Relaxed point defects in C4Al4Hf (P-6m2)

Each is one defect in a periodic cell, named by the atoms that it adds and removes. Nearby atoms may have rearranged, and its site needn't be the most stable one. Unless it was free, the lattice is the bulk crystal's, which may come from another functional.

One Al vacancy (Al55C56Hf14), relaxed in r2SCAN:
125
Lattice="-8.3236 -2.8834 0 1.6647 8.6501 0 4.9941 14.4169 -21.9825" pbc="T T T"
Al -1.666 18.27 -21.966
Al 1.674 18.26 -21.976
C -0.027 13.434 -21.942
C -1.692 16.328 -21.937
C 1.69 16.321 -21.937
C 3.362 19.211 -21.942
C 0.005 19.253 -21.936
C 4.99 22.141 -21.941
Al -1.779 12.561 -21.53
Al 3.446 15.445 -21.53
Al 4.994 18.129 -21.534
Al 0.089 13.449 -19.962
Al 3.275 13.385 -19.96
Al 1.587 16.32 -19.95
Al 3.295 19.304 -19.961
Al -1.639 16.408 -19.949
Al 0.054 19.166 -19.948
C -1.541 12.433 -19.253
C 3.214 15.302 -19.255
C 4.987 18.398 -19.254
C -0.039 15.377 -19.219
C 1.685 18.226 -19.227
C -1.645 18.294 -19.231
C 1.664 12.495 -19.146
Hf -3.334 11.584 -17.902
Hf -1.705 14.384 -17.903
Hf 3.379 17.279 -17.905
Hf 0.006 11.54 -17.7
Hf 3.322 11.533 -17.7
Hf 1.67 14.408 -17.699
Hf 0.002 17.298 -17.654
C -3.33 13.455 -16.594
C -1.674 10.572 -16.483
C 1.677 10.557 -16.478
C -0.019 13.451 -16.476
C 3.336 13.473 -16.476
C -1.662 16.333 -16.481
C 1.668 16.344 -16.482
Al -1.702 12.502 -15.537
Al 3.356 15.406 -15.537
Al 5.005 18.224 -15.538
Al 0.052 9.588 -15.442
Al -3.336 9.665 -15.44
Al 1.665 12.493 -15.418
Al -0.045 15.343 -15.441
C -4.989 6.692 -13.648
C -1.699 12.507 -13.647
C 3.356 15.402 -13.646
C -3.336 9.616 -13.524
C 0.007 9.614 -13.527
C 1.664 12.494 -13.51
C -0.002 15.37 -13.525
Al -3.381 7.66 -13.066
Al 0.047 7.66 -13.066
Al 1.725 10.535 -13.058
Al -1.662 10.63 -13.067
Al -0.064 13.421 -13.059
Al 3.328 13.529 -13.06
Al -3.331 13.457 -13.005
Al -1.667 6.727 -11.194
Al -3.329 9.614 -11.206
Al 0.002 9.609 -11.19
Al 1.665 12.495 -11.197
C -4.994 4.806 -10.97
C -3.332 7.692 -11.011
C 0.001 7.685 -11.011
C -1.663 10.574 -11.012
C 1.668 10.571 -11.007
C -0.004 13.454 -11.008
C 3.33 13.46 -11.008
Al -4.993 6.73 -10.783
Al -1.663 12.492 -10.789
Al 3.328 15.377 -10.79
Al -1.61 4.842 -8.965
Al -3.279 7.725 -8.967
Al -0.053 7.713 -8.966
Al -1.667 10.513 -8.967
Al 1.603 10.608 -8.965
Al 3.331 13.388 -8.967
Al -4.995 4.804 -8.901
C -3.305 3.831 -8.471
C 1.643 6.711 -8.471
C -4.996 6.754 -8.48
C -1.67 6.732 -8.378
C -3.325 9.613 -8.37
C -0.005 9.605 -8.384
C 1.665 12.497 -8.382
Al -4.99 6.75 -6.561
Al -3.326 3.833 -6.547
Al -0.002 3.853 -6.495
Al -1.662 6.733 -6.486
Al 1.658 6.708 -6.546
Al -3.323 9.622 -6.478
Al -0.011 9.606 -6.496
C -6.652 1.938 -5.487
C -4.985 4.793 -5.534
C -1.669 4.811 -5.493
C -3.322 7.687 -5.489
C -0.003 7.679 -5.491
C -1.676 10.574 -5.485
C 1.67 10.571 -5.521
Hf 1.672 8.661 -4.251
Hf -4.996 2.891 -4.189
Hf -1.661 2.879 -4.232
Hf -3.344 5.762 -4.24
Hf 0.007 5.768 -4.215
Hf -5.008 8.645 -4.231
Hf -1.664 8.656 -4.206
C 0.004 3.842 -2.835
C -5.001 6.721 -2.841
C 0.001 9.618 -2.837
C -5.003 0.957 -2.671
C -3.324 3.841 -2.684
C -6.656 3.856 -2.687
C -1.663 6.729 -2.613
Al 0 1.919 -1.983
Al -1.602 4.739 -1.955
Al -3.423 7.658 -1.955
Al 0.034 7.781 -1.953
Al -6.723 1.893 -1.943
Al -3.266 1.888 -1.943
Al -4.992 4.876 -1.944
Al -1.663 6.729 -0.172
C 0.001 1.922 -0.097
Al -4.999 0.954 -0.017
